Relaxed surfaces of Ge3Hg5Ga16As24 (Pmm2)

Miller indices refer to the conventional cell with roughly a = 12.2 Å, b = 16.3 Å, c = 5.8 Å. A slab's termination, or an adsorbate's site, needn't be the most stable one. Unless it was free, the lattice is the bulk crystal's, which may come from another functional.

A (010) slab (24 As, 16 Ga, 3 Ge and 5 Hg atoms), relaxed in r2SCAN with the first 24 atoms held:
48
Lattice="5.8231 0 0 0 12.0874 0 0 0 28.3177" pbc="T T F"
As 1.469 1.998 5.394
As 1.469 10.09 5.394
As 1.7 6.044 5.676
Ge 0.44 0 6.23
Ga 0.424 4.042 6.301
Ga 0.424 8.045 6.301
Hg 2.761 2.032 7.762
Ga 2.933 6.044 7.823
Hg 2.761 10.056 7.762
As 4.507 0 7.871
As 4.416 4.084 7.882
As 4.416 8.004 7.882
Ge 5.806 0 9.935
Ga 5.798 4.094 9.907
As 1.515 6.044 9.909
Ga 5.798 7.993 9.907
As 1.352 2.045 10.003
As 1.352 10.043 10.003
As 4.236 0 11.827
Ga 2.891 2.066 11.913
As 4.366 4.052 11.914
Ga 2.91 6.044 11.946
As 4.366 8.035 11.914
Ga 2.891 10.022 11.913
Hg 5.799 0 13.948
As 1.529 2.098 13.928
Ga 5.821 4.02 13.936
As 1.421 6.044 13.906
Ga 5.821 8.067 13.936
As 1.529 9.989 13.928
As 4.368 4.045 15.95
Ga 2.902 6.044 15.869
As 4.368 8.043 15.95
Ga 2.874 2.065 15.952
Ga 2.874 10.022 15.952
As 4.248 0 16.059
As 1.355 2.056 17.901
As 1.437 6.044 17.873
As 1.355 10.031 17.901
Ge 5.796 0 17.998
Ga 5.732 4.077 18.03
Ga 5.732 8.01 18.03
Ga 3.284 6.044 19.434
Hg 3.288 1.829 19.602
Hg 3.288 10.258 19.602
As 4.564 4.15 20.174
As 4.564 7.937 20.174
As 4.972 0 20.3

A (010) slab (24 As, 16 Ga, 3 Ge and 5 Hg atoms), relaxed in r2SCAN with the first 24 atoms held:
48
Lattice="5.8231 0 0 0 12.0874 0 0 0 28.3177" pbc="T T F"
As 4.989 0 5.542
As 4.556 4.134 5.657
As 4.556 7.953 5.657
Hg 3.286 1.808 6.238
Hg 3.286 10.279 6.238
Ga 3.285 6.044 6.376
Ga 5.727 4.071 7.8
Ga 5.727 8.017 7.8
Ge 5.794 0 7.855
As 1.357 2.055 7.937
As 1.43 6.044 7.928
As 1.357 10.033 7.937
As 4.236 0 9.795
Ga 2.891 2.066 9.88
As 4.366 4.052 9.882
Ga 2.91 6.044 9.913
As 4.366 8.035 9.882
Ga 2.891 10.022 9.88
Hg 0.008 0 11.893
As 1.529 2.104 11.893
Ga 0.013 4.029 11.893
As 1.431 6.044 11.893
Ga 0.013 8.058 11.893
As 1.529 9.983 11.893
Ga 2.869 2.066 13.929
As 4.358 4.049 13.892
Ga 2.895 6.044 13.887
As 4.358 8.039 13.892
Ga 2.869 10.021 13.929
As 4.217 0 13.955
Ge 5.782 0 15.821
As 1.376 2.023 15.89
Ga 5.794 4.066 15.879
As 1.506 6.044 15.932
Ga 5.794 8.022 15.879
As 1.376 10.064 15.89
As 4.519 0 17.923
As 4.421 4.089 17.923
As 4.421 7.998 17.923
Ga 2.932 6.044 18.002
Hg 2.799 2.027 18.147
Hg 2.799 10.06 18.147
Ga 0.421 4.047 19.513
Ga 0.421 8.04 19.513
Ge 0.435 0 19.583
As 1.7 6.044 20.151
As 1.436 1.999 20.457
As 1.436 10.088 20.457

A (010) slab with H added as an adsorbate (48 As, 32 Ga, 6 Ge, 1 H and 10 Hg atoms), relaxed in r2SCAN with the first 48 atoms held:
97
Lattice="11.6461 0 0 0 12.0874 0 0 0 28.3177" pbc="T T F"
As 1.469 1.998 5.394
As 7.292 1.998 5.394
As 1.469 10.09 5.394
As 7.292 10.09 5.394
As 1.7 6.044 5.676
As 7.523 6.044 5.676
Ge 0.44 0 6.23
Ge 6.263 0 6.23
Ga 0.424 4.042 6.301
Ga 6.247 4.042 6.301
Ga 0.424 8.045 6.301
Ga 6.247 8.045 6.301
Hg 2.761 2.032 7.762
Hg 8.584 2.032 7.762
Ga 2.933 6.044 7.823
Ga 8.756 6.044 7.823
Hg 2.761 10.056 7.762
Hg 8.584 10.056 7.762
As 4.507 0 7.871
As 10.33 0 7.871
As 4.416 4.084 7.882
As 10.24 4.084 7.882
As 4.416 8.004 7.882
As 10.24 8.004 7.882
Ge 5.806 0 9.935
Ge 11.629 0 9.935
Ga 5.798 4.094 9.907
Ga 11.621 4.094 9.907
As 1.515 6.044 9.909
As 7.338 6.044 9.909
Ga 5.798 7.993 9.907
Ga 11.621 7.993 9.907
As 1.352 2.045 10.003
As 7.175 2.045 10.003
As 1.352 10.043 10.003
As 7.175 10.043 10.003
As 4.236 0 11.827
As 10.059 0 11.827
Ga 2.891 2.066 11.913
Ga 8.714 2.066 11.913
As 4.366 4.052 11.914
As 10.189 4.052 11.914
Ga 2.91 6.044 11.946
Ga 8.733 6.044 11.946
As 4.366 8.035 11.914
As 10.189 8.035 11.914
Ga 2.891 10.022 11.913
Ga 8.714 10.022 11.913
Hg 11.631 0.003 13.936
As 1.531 2.103 13.926
As 7.348 2.098 13.925
Ga 5.827 4.022 13.934
Ga 11.644 4.021 13.933
As 1.418 6.044 13.903
As 7.247 6.046 13.911
Ga 5.831 8.069 13.919
Ga 11.643 8.067 13.939
As 1.526 9.99 13.925
As 7.362 9.987 13.937
Hg 5.807 12.08 13.942
Ga 2.871 2.066 15.949
Ga 8.69 2.07 15.947
As 10.185 4.046 15.943
Ga 2.913 6.034 15.852
Ga 8.73 6.05 15.876
As 4.359 8.047 15.917
Ga 2.875 10.034 15.941
As 10.064 0.009 16.04
As 4.376 4.042 15.955
As 10.207 8.043 15.97
Ga 8.703 10.024 15.968
As 4.25 0.006 16.057
As 1.347 2.044 17.891
As 7.187 2.058 17.908
As 1.447 6.006 17.856
As 7.269 6.052 17.89
Ga 5.771 8.034 17.932
As 1.322 10.042 17.875
As 7.187 10.059 17.927
Ge 5.785 0.02 18.005
Ge 11.586 0.007 17.983
Ga 5.746 4.077 18.03
Ga 11.542 4.055 18.018
Ga 11.565 7.984 18.063
Ga 3.251 5.828 19.44
Ga 9.127 6.033 19.446
Hg 9.126 1.85 19.61
Hg 3.278 1.958 19.596
Hg 9.149 10.182 19.627
Hg 3.138 10.582 19.581
As 4.242 8.009 19.868
As 4.656 4.122 20.239
As 10.409 4.148 20.18
As 10.42 7.903 20.216
As 4.967 0.074 20.32
As 10.789 12.082 20.289
H 5.27 7.707 20.941

A (010) slab with H added as an adsorbate (48 As, 32 Ga, 6 Ge, 1 H and 10 Hg atoms), relaxed in r2SCAN with the first 48 atoms held:
97
Lattice="11.6461 0 0 0 12.0874 0 0 0 28.3177" pbc="T T F"
As 1.469 1.998 5.394
As 7.292 1.998 5.394
As 1.469 10.09 5.394
As 7.292 10.09 5.394
As 1.7 6.044 5.676
As 7.523 6.044 5.676
Ge 0.44 0 6.23
Ge 6.263 0 6.23
Ga 0.424 4.042 6.301
Ga 6.247 4.042 6.301
Ga 0.424 8.045 6.301
Ga 6.247 8.045 6.301
Hg 2.761 2.032 7.762
Hg 8.584 2.032 7.762
Ga 2.933 6.044 7.823
Ga 8.756 6.044 7.823
Hg 2.761 10.056 7.762
Hg 8.584 10.056 7.762
As 4.507 0 7.871
As 10.33 0 7.871
As 4.416 4.084 7.882
As 10.24 4.084 7.882
As 4.416 8.004 7.882
As 10.24 8.004 7.882
Ge 5.806 0 9.935
Ge 11.629 0 9.935
Ga 5.798 4.094 9.907
Ga 11.621 4.094 9.907
As 1.515 6.044 9.909
As 7.338 6.044 9.909
Ga 5.798 7.993 9.907
Ga 11.621 7.993 9.907
As 1.352 2.045 10.003
As 7.175 2.045 10.003
As 1.352 10.043 10.003
As 7.175 10.043 10.003
As 4.236 0 11.827
As 10.059 0 11.827
Ga 2.891 2.066 11.913
Ga 8.714 2.066 11.913
As 4.366 4.052 11.914
As 10.189 4.052 11.914
Ga 2.91 6.044 11.946
Ga 8.733 6.044 11.946
As 4.366 8.035 11.914
As 10.189 8.035 11.914
Ga 2.891 10.022 11.913
Ga 8.714 10.022 11.913
Hg 5.799 0.007 13.946
Hg 11.633 0.022 13.935
As 7.345 2.106 13.932
Ga 0.002 4.021 13.938
Ga 5.82 4.028 13.94
As 1.42 6.046 13.902
As 7.239 6.049 13.9
Ga 0.009 8.073 13.925
Ga 5.82 8.07 13.929
As 1.524 10.002 13.916
As 7.344 9.993 13.917
As 1.552 2.109 13.953
Ga 8.735 6.071 15.846
Ga 2.953 2.063 15.949
As 10.175 4.055 15.946
Ga 2.903 6.054 15.859
As 4.367 8.05 15.943
As 10.201 8.054 15.931
Ga 2.869 10.023 15.932
Ga 8.699 10.02 15.927
As 10.038 0.017 16.026
Ga 8.659 2.084 15.975
As 4.387 4.071 15.984
As 4.265 12.072 16.085
As 1.241 2.038 17.766
As 1.298 10.029 17.847
As 7.156 2.071 17.947
As 1.421 6.047 17.851
As 7.301 6.095 17.852
As 7.204 10.033 17.876
Ga 11.5 4.113 18.04
Ga 5.737 8.038 18.017
Ga 11.524 7.999 18.031
Ge 11.523 12.049 17.984
Ge 5.813 12.063 18.024
Ga 5.772 4.157 18.052
H 1.999 1.909 19.074
Ga 3.225 6.177 19.431
Ga 9.113 6.072 19.454
Hg 3.17 10.281 19.545
Hg 9.119 1.886 19.63
Hg 9.111 10.198 19.614
As 10.393 4.18 20.204
As 10.421 7.933 20.207
As 4.563 8.012 20.159
Hg 4.202 2.098 20.302
As 4.778 4.551 20.279
As 5.055 11.804 20.345
As 10.759 12.085 20.292

A (010) slab (48 As, 32 Ga, 6 Ge and 10 Hg atoms), relaxed in r2SCAN with the first 48 atoms held:
96
Lattice="11.6461 0 0 0 12.0874 0 0 0 28.3177" pbc="T T F"
As 1.469 1.998 5.394
As 7.292 1.998 5.394
As 1.469 10.09 5.394
As 7.292 10.09 5.394
As 1.7 6.044 5.676
As 7.523 6.044 5.676
Ge 0.44 0 6.23
Ge 6.263 0 6.23
Ga 0.424 4.042 6.301
Ga 6.247 4.042 6.301
Ga 0.424 8.045 6.301
Ga 6.247 8.045 6.301
Hg 2.761 2.032 7.762
Hg 8.584 2.032 7.762
Ga 2.933 6.044 7.823
Ga 8.756 6.044 7.823
Hg 2.761 10.056 7.762
Hg 8.584 10.056 7.762
As 4.507 0 7.871
As 10.33 0 7.871
As 4.416 4.084 7.882
As 10.24 4.084 7.882
As 4.416 8.004 7.882
As 10.24 8.004 7.882
Ge 5.806 0 9.935
Ge 11.629 0 9.935
Ga 5.798 4.094 9.907
Ga 11.621 4.094 9.907
As 1.515 6.044 9.909
As 7.338 6.044 9.909
Ga 5.798 7.993 9.907
Ga 11.621 7.993 9.907
As 1.352 2.045 10.003
As 7.175 2.045 10.003
As 1.352 10.043 10.003
As 7.175 10.043 10.003
As 4.236 0 11.827
As 10.059 0 11.827
Ga 2.891 2.066 11.913
Ga 8.714 2.066 11.913
As 4.366 4.052 11.914
As 10.189 4.052 11.914
Ga 2.91 6.044 11.946
Ga 8.733 6.044 11.946
As 4.366 8.035 11.914
As 10.189 8.035 11.914
Ga 2.891 10.022 11.913
Ga 8.714 10.022 11.913
Hg 11.62 0 13.95
As 1.529 2.098 13.928
As 7.353 2.097 13.928
Ga 5.821 4.02 13.937
Ga 11.644 4.02 13.935
As 1.421 6.044 13.905
As 7.245 6.043 13.906
Ga 5.82 8.066 13.938
Ga 11.644 8.068 13.935
As 1.529 9.99 13.928
As 7.353 9.988 13.928
Hg 5.801 12.086 13.949
As 4.366 4.044 15.949
As 10.193 4.045 15.95
Ga 2.903 6.045 15.868
Ga 8.726 6.043 15.87
As 10.193 8.042 15.949
Ga 2.871 2.064 15.954
Ga 8.699 2.067 15.952
As 4.367 8.044 15.951
Ga 2.87 10.023 15.956
Ga 8.7 10.022 15.952
As 4.246 -0.001 16.058
As 10.072 0 16.062
As 1.36 2.055 17.907
As 7.176 2.054 17.897
As 1.436 6.044 17.872
As 7.262 6.04 17.873
As 1.356 10.035 17.907
As 7.18 10.028 17.9
Ge 11.618 0.003 18.004
Ga 5.73 4.075 18.03
Ga 11.557 4.075 18.031
Ga 5.735 8.006 18.029
Ga 11.555 8.014 18.03
Ge 5.796 12.083 17.996
Ga 3.279 6.038 19.435
Ga 9.109 6.045 19.434
Hg 3.297 1.822 19.606
Hg 9.101 1.833 19.603
Hg 3.298 10.244 19.603
Hg 9.107 10.262 19.605
As 4.566 4.149 20.175
As 10.389 4.151 20.174
As 4.565 7.928 20.172
As 10.388 7.939 20.173
As 10.79 0.006 20.305
As 4.974 12.082 20.297

A (010) slab with O added as an adsorbate (48 As, 32 Ga, 6 Ge, 10 Hg and 1 O atoms), relaxed in r2SCAN with the first 48 atoms held:
97
Lattice="11.6461 0 0 0 12.0874 0 0 0 28.3177" pbc="T T F"
As 4.989 0 5.542
As 10.812 0 5.542
As 4.556 4.134 5.657
As 10.379 4.134 5.657
As 4.556 7.953 5.657
As 10.379 7.953 5.657
Hg 3.286 1.808 6.238
Hg 9.109 1.808 6.238
Hg 3.286 10.279 6.238
Hg 9.109 10.279 6.238
Ga 3.285 6.044 6.376
Ga 9.108 6.044 6.376
Ga 5.727 4.071 7.8
Ga 11.55 4.071 7.8
Ga 5.727 8.017 7.8
Ga 11.55 8.017 7.8
Ge 5.794 0 7.855
Ge 11.617 0 7.855
As 1.357 2.055 7.937
As 7.18 2.055 7.937
As 1.43 6.044 7.928
As 7.253 6.044 7.928
As 1.357 10.033 7.937
As 7.18 10.033 7.937
As 4.236 0 9.795
As 10.059 0 9.795
Ga 2.891 2.066 9.88
Ga 8.714 2.066 9.88
As 4.366 4.052 9.882
As 10.189 4.052 9.882
Ga 2.91 6.044 9.913
Ga 8.733 6.044 9.913
As 4.366 8.035 9.882
As 10.189 8.035 9.882
Ga 2.891 10.022 9.88
Ga 8.714 10.022 9.88
Hg 0.008 0 11.893
Hg 5.831 0 11.893
As 1.529 2.104 11.893
As 7.352 2.104 11.893
Ga 0.013 4.029 11.893
Ga 5.836 4.029 11.893
As 1.431 6.044 11.893
As 7.254 6.044 11.893
Ga 0.013 8.058 11.893
Ga 5.836 8.058 11.893
As 1.529 9.983 11.893
As 7.352 9.983 11.893
Ga 2.855 2.073 13.95
Ga 8.69 2.064 13.932
As 4.358 4.046 13.895
As 10.179 4.048 13.875
Ga 2.904 6.049 13.879
Ga 8.718 6.045 13.88
As 10.178 8.043 13.886
As 4.348 8.055 13.878
Ga 2.867 10.04 13.925
Ga 8.699 10.033 13.926
As 4.222 0.014 13.96
As 10.055 0.008 13.976
Ge 5.798 0.009 15.822
Ga 11.628 4.084 15.84
Ge 11.604 0.019 15.865
As 1.385 2.042 15.948
As 7.229 2.021 15.916
Ga 5.783 4.04 15.891
As 1.505 6.062 15.914
As 7.286 6.055 15.894
Ga 5.787 8.038 15.85
Ga 11.613 8.039 15.868
As 1.372 10.08 15.882
As 7.206 10.069 15.884
As 10.16 4.167 17.806
As 4.529 0.026 17.914
As 4.379 4.033 17.924
Ga 8.684 6.1 17.943
As 4.44 7.977 17.898
As 10.23 8.021 17.905
As 10.382 0.005 18.003
Ga 2.948 6.031 17.961
Hg 2.852 10.053 18.086
Hg 8.619 10.103 18.144
Hg 8.66 2.045 18.213
Hg 2.697 1.981 18.318
Ga 0.44 8.019 19.449
Ga 6.222 4.035 19.498
Ga 0.151 4.435 19.514
Ga 6.24 8.032 19.509
Ge 0.537 11.89 19.601
Ge 6.261 12.068 19.574
As 7.517 6.034 20.124
As 1.742 6.09 20.133
As 1.529 9.926 20.445
As 7.236 1.993 20.468
O 0.115 2.899 20.492
As 7.253 10.073 20.46
As 1.457 1.764 20.676

A (010) slab with O added as an adsorbate (48 As, 32 Ga, 6 Ge, 10 Hg and 1 O atoms), relaxed in r2SCAN with the first 48 atoms held:
97
Lattice="11.6461 0 0 0 12.0874 0 0 0 28.3177" pbc="T T F"
As 1.469 1.998 5.394
As 7.292 1.998 5.394
As 1.469 10.09 5.394
As 7.292 10.09 5.394
As 1.7 6.044 5.676
As 7.523 6.044 5.676
Ge 0.44 0 6.23
Ge 6.263 0 6.23
Ga 0.424 4.042 6.301
Ga 6.247 4.042 6.301
Ga 0.424 8.045 6.301
Ga 6.247 8.045 6.301
Hg 2.761 2.032 7.762
Hg 8.584 2.032 7.762
Ga 2.933 6.044 7.823
Ga 8.756 6.044 7.823
Hg 2.761 10.056 7.762
Hg 8.584 10.056 7.762
As 4.507 0 7.871
As 10.33 0 7.871
As 4.416 4.084 7.882
As 10.24 4.084 7.882
As 4.416 8.004 7.882
As 10.24 8.004 7.882
Ge 5.806 0 9.935
Ge 11.629 0 9.935
Ga 5.798 4.094 9.907
Ga 11.621 4.094 9.907
As 1.515 6.044 9.909
As 7.338 6.044 9.909
Ga 5.798 7.993 9.907
Ga 11.621 7.993 9.907
As 1.352 2.045 10.003
As 7.175 2.045 10.003
As 1.352 10.043 10.003
As 7.175 10.043 10.003
As 4.236 0 11.827
As 10.059 0 11.827
Ga 2.891 2.066 11.913
Ga 8.714 2.066 11.913
As 4.366 4.052 11.914
As 10.189 4.052 11.914
Ga 2.91 6.044 11.946
Ga 8.733 6.044 11.946
As 4.366 8.035 11.914
As 10.189 8.035 11.914
Ga 2.891 10.022 11.913
Ga 8.714 10.022 11.913
Hg 11.639 0.013 13.926
As 1.537 2.11 13.932
As 7.343 2.1 13.915
Ga 0.003 4.028 13.936
Ga 5.823 4.029 13.936
As 1.423 6.046 13.919
As 7.244 6.045 13.905
Ga 0.005 8.069 13.931
Ga 5.815 8.061 13.937
As 1.524 9.993 13.925
As 7.352 9.977 13.926
Hg 5.818 12.075 13.924
Ga 2.917 2.058 15.93
Ga 8.699 2.069 15.92
Ga 2.886 6.03 15.9
Ga 8.732 6.068 15.856
As 10.194 8.056 15.949
Ga 2.868 10.022 15.945
Ga 8.693 10.03 15.947
As 10.072 0.003 16.041
As 4.386 4.053 15.971
As 10.175 4.052 15.956
As 4.348 8.042 15.951
As 4.255 12.073 16.027
As 7.122 2.074 17.837
As 7.234 6.097 17.829
As 1.419 2.007 17.877
As 1.406 6.006 17.926
As 1.376 10.012 17.914
As 7.172 10.064 17.897
Ge 0.021 12.069 17.936
Ge 5.751 0.001 17.986
Ga 11.578 3.965 17.993
Ga 11.55 8.011 18.021
Ga 5.701 8.052 18.023
Ga 5.717 4.131 18.08
Hg 8.966 1.5 19.457
Ga 3.284 6.052 19.461
Ga 8.904 6.352 19.528
Hg 3.338 1.938 19.628
Hg 3.317 10.223 19.624
Hg 9.129 10.24 19.584
As 4.596 4.2 20.239
As 4.58 7.932 20.188
As 10.439 8.026 20.22
As 4.954 0.018 20.287
As 10.851 0.027 20.264
As 10.596 3.661 20.284
O 9.236 4.753 20.387

A (010) slab with O added as an adsorbate (48 As, 32 Ga, 6 Ge, 10 Hg and 1 O atoms), relaxed in r2SCAN with the first 48 atoms held:
97
Lattice="11.6461 0 0 0 12.0874 0 0 0 28.3177" pbc="T T F"
As 1.469 1.998 5.394
As 7.292 1.998 5.394
As 1.469 10.09 5.394
As 7.292 10.09 5.394
As 1.7 6.044 5.676
As 7.523 6.044 5.676
Ge 0.44 0 6.23
Ge 6.263 0 6.23
Ga 0.424 4.042 6.301
Ga 6.247 4.042 6.301
Ga 0.424 8.045 6.301
Ga 6.247 8.045 6.301
Hg 2.761 2.032 7.762
Hg 8.584 2.032 7.762
Ga 2.933 6.044 7.823
Ga 8.756 6.044 7.823
Hg 2.761 10.056 7.762
Hg 8.584 10.056 7.762
As 4.507 0 7.871
As 10.33 0 7.871
As 4.416 4.084 7.882
As 10.24 4.084 7.882
As 4.416 8.004 7.882
As 10.24 8.004 7.882
Ge 5.806 0 9.935
Ge 11.629 0 9.935
Ga 5.798 4.094 9.907
Ga 11.621 4.094 9.907
As 1.515 6.044 9.909
As 7.338 6.044 9.909
Ga 5.798 7.993 9.907
Ga 11.621 7.993 9.907
As 1.352 2.045 10.003
As 7.175 2.045 10.003
As 1.352 10.043 10.003
As 7.175 10.043 10.003
As 4.236 0 11.827
As 10.059 0 11.827
Ga 2.891 2.066 11.913
Ga 8.714 2.066 11.913
As 4.366 4.052 11.914
As 10.189 4.052 11.914
Ga 2.91 6.044 11.946
Ga 8.733 6.044 11.946
As 4.366 8.035 11.914
As 10.189 8.035 11.914
Ga 2.891 10.022 11.913
Ga 8.714 10.022 11.913
As 1.537 2.097 13.929
As 7.333 2.103 13.9
Ga 0.003 4.015 13.933
Ga 5.829 4.04 13.925
As 1.41 6.042 13.902
As 7.253 6.052 13.922
Ga 5.813 8.065 13.942
Ga 11.639 8.065 13.942
As 1.537 9.972 13.947
As 7.35 9.978 13.921
Hg 0.007 12.075 13.919
Hg 5.81 12.073 13.934
Ga 2.917 2.065 15.926
Ga 8.697 2.056 15.891
As 4.377 4.065 15.934
Ga 2.898 6.044 15.851
Ga 8.738 6.038 15.889
Ga 8.692 10.012 15.937
As 10.198 4.036 15.962
As 4.359 8.03 15.965
As 10.196 8.039 15.977
Ga 2.851 10.024 15.996
As 4.25 12.067 16.05
As 10.046 12.083 16.016
As 7.049 2.004 17.755
As 7.104 10.034 17.835
Ge 11.576 0.08 17.938
As 1.409 2.049 17.862
As 7.339 6.009 17.935
As 1.478 6.063 17.88
Ga 0.007 4.067 17.983
Ga 5.714 4.098 18.023
Ga 5.734 7.969 18.038
Ga 11.582 8.015 18.044
As 1.309 10.091 17.969
Ge 5.699 12.045 18.048
Hg 8.856 2.421 19.427
Ga 9.229 5.936 19.508
Ga 3.322 6.035 19.455
Hg 3.312 1.906 19.621
Hg 8.827 9.492 19.596
Hg 3.3 10.138 19.649
As 4.612 4.158 20.2
As 4.618 7.903 20.212
As 10.606 4.042 20.255
As 10.556 7.802 20.292
As 4.902 12.077 20.332
As 10.871 0.49 20.359
O 9.561 11.6 20.671

A (010) slab (48 As, 32 Ga, 6 Ge and 10 Hg atoms), relaxed in r2SCAN with the first 48 atoms held:
96
Lattice="11.6461 0 0 0 12.0874 0 0 0 28.3177" pbc="T T F"
As 4.989 0 5.542
As 10.812 0 5.542
As 4.556 4.134 5.657
As 10.379 4.134 5.657
As 4.556 7.953 5.657
As 10.379 7.953 5.657
Hg 3.286 1.808 6.238
Hg 9.109 1.808 6.238
Hg 3.286 10.279 6.238
Hg 9.109 10.279 6.238
Ga 3.285 6.044 6.376
Ga 9.108 6.044 6.376
Ga 5.727 4.071 7.8
Ga 11.55 4.071 7.8
Ga 5.727 8.017 7.8
Ga 11.55 8.017 7.8
Ge 5.794 0 7.855
Ge 11.617 0 7.855
As 1.357 2.055 7.937
As 7.18 2.055 7.937
As 1.43 6.044 7.928
As 7.253 6.044 7.928
As 1.357 10.033 7.937
As 7.18 10.033 7.937
As 4.236 0 9.795
As 10.059 0 9.795
Ga 2.891 2.066 9.88
Ga 8.714 2.066 9.88
As 4.366 4.052 9.882
As 10.189 4.052 9.882
Ga 2.91 6.044 9.913
Ga 8.733 6.044 9.913
As 4.366 8.035 9.882
As 10.189 8.035 9.882
Ga 2.891 10.022 9.88
Ga 8.714 10.022 9.88
Hg 0.008 0 11.893
Hg 5.831 0 11.893
As 1.529 2.104 11.893
As 7.352 2.104 11.893
Ga 0.013 4.029 11.893
Ga 5.836 4.029 11.893
As 1.431 6.044 11.893
As 7.254 6.044 11.893
Ga 0.013 8.058 11.893
Ga 5.836 8.058 11.893
As 1.529 9.983 11.893
As 7.352 9.983 11.893
Ga 2.869 2.066 13.928
Ga 8.691 2.064 13.929
As 4.358 4.048 13.891
As 10.181 4.046 13.891
Ga 2.894 6.043 13.888
Ga 8.716 6.04 13.888
As 4.359 8.037 13.892
As 10.18 8.035 13.892
Ga 2.869 10.019 13.928
Ga 8.692 10.018 13.929
As 4.217 12.086 13.953
As 10.039 12.085 13.954
Ge 5.78 0.001 15.82
Ge 11.604 12.085 15.82
As 1.378 2.017 15.89
As 7.2 2.019 15.891
Ga 5.791 4.059 15.879
Ga 11.618 4.06 15.876
As 1.504 6.04 15.932
As 7.326 6.039 15.933
Ga 5.792 8.017 15.881
Ga 11.614 8.018 15.879
As 1.372 10.061 15.887
As 7.195 10.062 15.888
As 10.343 -0.001 17.922
As 4.417 4.085 17.921
As 10.239 4.088 17.915
As 4.416 7.991 17.922
As 10.236 7.995 17.92
As 4.518 12.084 17.923
Ga 2.925 6.038 18.005
Ga 8.748 6.04 18.004
Hg 8.622 2.026 18.148
Hg 2.797 10.058 18.135
Hg 8.618 10.063 18.137
Hg 2.795 2.022 18.151
Ga 0.412 4.043 19.51
Ga 6.237 4.039 19.519
Ga 0.411 8.032 19.512
Ga 6.236 8.025 19.516
Ge 0.437 12.078 19.583
Ge 6.257 12.074 19.583
As 1.692 6.038 20.152
As 7.52 6.033 20.154
As 1.427 1.999 20.457
As 7.254 1.99 20.454
As 1.436 10.077 20.451
As 7.256 10.074 20.452

A (100) slab (24 As, 16 Ga, 3 Ge and 5 Hg atoms), relaxed in r2SCAN with the first 24 atoms held:
48
Lattice="5.8231 0 0 0 16.2102 0 0 0 24.3023" pbc="T T F"
As 4.317 2.028 5.627
As 4.317 14.182 5.627
As 4.266 6.075 5.664
As 4.266 10.135 5.664
Ga 5.492 0 6.328
Ga 5.473 4.059 6.328
Ga 5.444 8.105 6.307
Ga 5.473 12.151 6.328
Ga 3.008 2.039 7.737
Ga 3.008 14.171 7.737
Ga 2.961 6.102 7.769
As 1.497 8.105 7.836
Ga 2.961 10.109 7.769
As 1.582 0 7.854
As 1.552 4.064 7.855
As 1.552 12.146 7.855
As 4.461 2.041 9.739
As 4.461 14.169 9.739
Ga 0.004 0 9.789
Ga 5.798 4.087 9.784
As 4.366 6.094 9.826
Ga 0.013 8.105 9.849
As 4.366 10.116 9.826
Ga 5.798 12.123 9.784
Hg 2.929 2.064 11.826
As 1.356 4.17 11.843
Ga 2.891 6.123 11.79
As 1.468 8.105 11.838
Ga 2.891 10.088 11.79
As 1.356 12.04 11.843
Hg 2.929 14.146 11.826
As 1.339 0 11.859
As 4.298 6.07 13.824
As 4.298 10.14 13.824
As 4.515 2.007 13.932
Ge 5.814 4.117 13.909
Ge 5.814 12.093 13.909
As 4.515 14.204 13.932
Ge 0.154 0 14.006
Hg 0.199 8.105 14.199
Ga 2.519 6.17 15.463
Ga 2.519 10.04 15.463
Hg 2.531 2.284 15.584
Hg 2.531 13.926 15.584
As 1.399 0 16.058
As 1.076 4.329 16.077
As 1.076 11.881 16.077
As 1.571 8.105 16.473

A (100) slab with H added as an adsorbate (48 As, 32 Ga, 6 Ge, 1 H and 10 Hg atoms), relaxed in r2SCAN with the first 48 atoms held:
97
Lattice="11.6461 0 0 0 16.2102 0 0 0 24.3023" pbc="T T F"
As 1.554 8.105 5.361
As 7.377 8.105 5.361
As 1.091 4.322 5.731
As 6.914 4.322 5.731
As 1.091 11.888 5.731
As 6.914 11.888 5.731
As 1.406 0 5.769
As 7.229 0 5.769
Hg 2.549 2.282 6.234
Hg 8.372 2.282 6.234
Hg 2.549 13.928 6.234
Hg 8.372 13.928 6.234
Ga 2.529 6.171 6.344
Ga 8.352 6.171 6.344
Ga 2.529 10.039 6.344
Ga 8.352 10.039 6.344
Hg 0.252 8.105 7.693
Hg 6.075 8.105 7.693
Ge 0.172 0 7.829
Ge 5.995 0 7.829
As 4.524 2.004 7.895
As 10.347 2.004 7.895
Ge 5.818 4.114 7.893
Ge 11.641 4.114 7.893
Ge 5.818 12.096 7.893
Ge 11.641 12.096 7.893
As 4.524 14.207 7.895
As 10.347 14.207 7.895
As 4.314 6.072 7.975
As 10.137 6.072 7.975
As 4.314 10.138 7.975
As 10.137 10.138 7.975
As 1.377 0 9.968
As 7.2 0 9.968
Hg 2.903 2.094 9.983
Hg 8.726 2.094 9.983
As 1.352 4.183 9.969
As 7.175 4.183 9.969
Ga 2.891 6.093 9.99
Ga 8.714 6.093 9.99
As 1.529 8.105 10.028
As 7.352 8.105 10.028
Ga 2.891 10.118 9.99
Ga 8.714 10.118 9.99
As 1.352 12.027 9.969
As 7.175 12.027 9.969
Hg 2.903 14.116 9.983
Hg 8.726 14.116 9.983
Ga 0.01 8.098 11.948
Ga 5.828 8.096 11.946
Ga 5.797 0.019 11.96
Ga 11.618 0.009 11.968
Ga 5.796 4.084 11.998
Ga 11.625 4.084 11.999
As 4.346 6.085 12.009
As 10.171 6.086 12.011
As 4.349 10.116 12.011
As 10.178 10.113 11.999
Ga 5.784 12.12 11.983
Ga 11.605 12.128 11.99
As 4.418 2.049 12.108
As 10.25 2.054 12.095
As 4.439 14.173 12.086
As 10.24 14.172 12.108
As 7.415 0.019 13.908
As 7.39 12.133 13.919
As 1.531 0.025 13.96
As 1.53 4.066 13.972
As 7.354 4.066 13.96
As 1.482 8.101 13.989
As 7.305 8.101 13.977
Ga 2.941 10.103 14.048
Ga 8.789 10.087 14.045
As 1.509 12.125 13.968
Ga 2.878 14.176 13.961
Ga 2.984 2.046 14.098
Ga 8.833 2.063 14.095
Ga 2.944 6.097 14.057
Ga 8.77 6.098 14.063
Ga 8.826 14.178 14.122
Ga 11.282 0.007 15.502
Ga 5.603 0.226 15.474
Ga 5.476 4.091 15.5
Ga 11.28 4.062 15.501
Ga 5.451 8.069 15.519
Ga 11.255 8.099 15.519
Ga 5.577 11.932 15.477
Ga 11.259 12.151 15.503
As 4.558 14.185 15.834
As 10.122 2.034 16.219
As 4.243 6.075 16.177
As 10.073 6.076 16.171
As 4.235 10.083 16.198
As 10.069 10.127 16.166
As 10.125 14.185 16.235
As 4.291 2.078 16.252
H 3.789 14.188 17.132
